Relaxed structures: K5NaSe3

In K5NaSe3, every Se atom was replaced by S or Te. Each began in the structure of K5NaSe3, and the atoms and the lattice relaxed within its symmetry.

K5NaSe3 (P-62m), unstable to distortion according to a learned potential, relaxed in LDA (CP2K):
{"group": "P-62m", "cell": {"a": 8.708, "c": 4.55}, "sites": [["K", "2c", "1/3", "2/3", 0], ["K", "3g", 0, 0.2948, 0.5], ["Na", "1a", 0, 0, 0], ["Se", "3f", 0, 0.6926, 0]]}

K5NaS3 (P-62m), unstable to distortion according to a learned potential, relaxed in r2SCAN (VASP):
{"group": "P-62m", "cell": {"a": 8.585, "c": 4.594}, "sites": [["K", "2c", "1/3", "2/3", 0], ["K", "3g", 0, 0.2923, 0.5], ["Na", "1a", 0, 0, 0], ["S", "3f", 0, 0.6961, 0]]}

K5NaS3 (P-62m), unstable to distortion according to a learned potential, relaxed in LDA (CP2K):
{"group": "P-62m", "cell": {"a": 8.374, "c": 4.416}, "sites": [["K", "2c", "1/3", "2/3", 0], ["K", "3g", 0, 0.2967, 0.5], ["Na", "1a", 0, 0, 0], ["S", "3f", 0, 0.6932, 0]]}

K5NaTe3 (P-62m), unstable to distortion according to a learned potential, relaxed in r2SCAN (VASP):
{"group": "P-62m", "cell": {"a": 9.564, "c": 4.993}, "sites": [["K", "2c", "1/3", "2/3", 0], ["K", "3g", 0, 0.2875, 0.5], ["Na", "1a", 0, 0, 0], ["Te", "3f", 0, 0.6936, 0]]}

K5NaTe3 (P-62m), unstable to distortion according to a learned potential, relaxed in LDA (CP2K):
{"group": "P-62m", "cell": {"a": 9.314, "c": 4.781}, "sites": [["K", "2c", "1/3", "2/3", 0], ["K", "3g", 0, 0.2923, 0.5], ["Na", "1a", 0, 0, 0], ["Te", "3f", 0, 0.6912, 0]]}

K5NaTe3 (P-62m), held on the lattice of K5NaSe3, relaxed in r2SCAN (VASP):
{"group": "P-62m", "cell": {"a": 8.931, "c": 4.739}, "sites": [["K", "2c", "1/3", "2/3", 0], ["K", "3g", 0, 0.3138, 0.5], ["Na", "1a", 0, 0, 0], ["Te", "3f", 0, 0.688, 0]]}

K5NaTe3 (P-62m), held on the lattice of K5NaSe3, relaxed in PBE (VASP):
{"group": "P-62m", "cell": {"a": 9.012, "c": 4.824}, "sites": [["K", "2c", "1/3", "2/3", 0], ["K", "3g", 0, 0.3084, 0.5], ["Na", "1a", 0, 0, 0], ["Te", "3f", 0, 0.6878, 0]]}

K5NaTe3 (P-62m), held on the lattice of K5NaSe3, relaxed in LDA (CP2K):
{"group": "P-62m", "cell": {"a": 8.708, "c": 4.551}, "sites": [["K", "2c", "1/3", "2/3", 0], ["K", "3g", 0, 0.3165, 0.5], ["Na", "1a", 0, 0, 0], ["Te", "3f", 0, 0.6869, 0]]}
